Relaxed crystal structures

CsInH4 (I41/amd), relaxed in r2SCAN:
{"group": "I4_1/amd", "origin": 2, "cell": {"a": 5.801, "c": 14.854}, "sites": [["Cs", "4a", 0, 0.75, 0.125], ["In", "4b", 0, 0.25, 0.375], ["H", "16h", 0, 0.0033, 0.6914]]}

Cs2PdH6 (Fm-3m), relaxed in r2SCAN:
{"group": "Fm-3m", "cell": {"a": 8.999}, "sites": [["Cs", "8c", 0.25, 0.25, 0.25], ["Pd", "4a", 0, 0, 0], ["H", "24e", 0.1811, 0, 0]]}

Cs2PdH6 (Fm-3m), relaxed in r2SCANh:
{"group": "Fm-3m", "cell": {"a": 8.989}, "sites": [["Cs", "8c", 0.25, 0.25, 0.25], ["Pd", "4a", 0, 0, 0], ["H", "24e", 0.1808, 0, 0]]}

Cs3Mg2H7 (I4/mmm), relaxed in r2SCAN:
{"group": "I4/mmm", "cell": {"a": 4.271, "c": 23.294}, "sites": [["Cs", "2a", 0, 0, 0], ["Cs", "4e", 0, 0, 0.1841], ["Mg", "4e", 0, 0, 0.4093], ["H", "2b", 0, 0, 0.5], ["H", "4e", 0, 0, 0.3262], ["H", "8g", 0, 0.5, 0.0916]]}

Cs3Mg2H7 (P21/m), relaxed in r2SCAN:
{"group": "P2_1/m", "cell": {"a": 7.842, "b": 6.169, "c": 9.934, "beta": 108.95}, "sites": [["Cs", "2e", 0.363, 0.75, 0.106], ["Cs", "2e", 0.3904, 0.75, 0.5855], ["Cs", "2e", 0.894, 0.75, 0.2243], ["Mg", "2e", 0.1197, 0.25, 0.1415], ["Mg", "2e", 0.1157, 0.25, 0.4207], ["H", "2a", 0, 0, 0], ["H", "2c", 0, 0, 0.5], ["H", "2e", 0.9149, 0.25, 0.2261], ["H", "4f", 0.2148, 0.042, 0.3037], ["H", "2e", 0.3363, 0.25, 0.0882], ["H", "2e", 0.3314, 0.25, 0.5818]]}
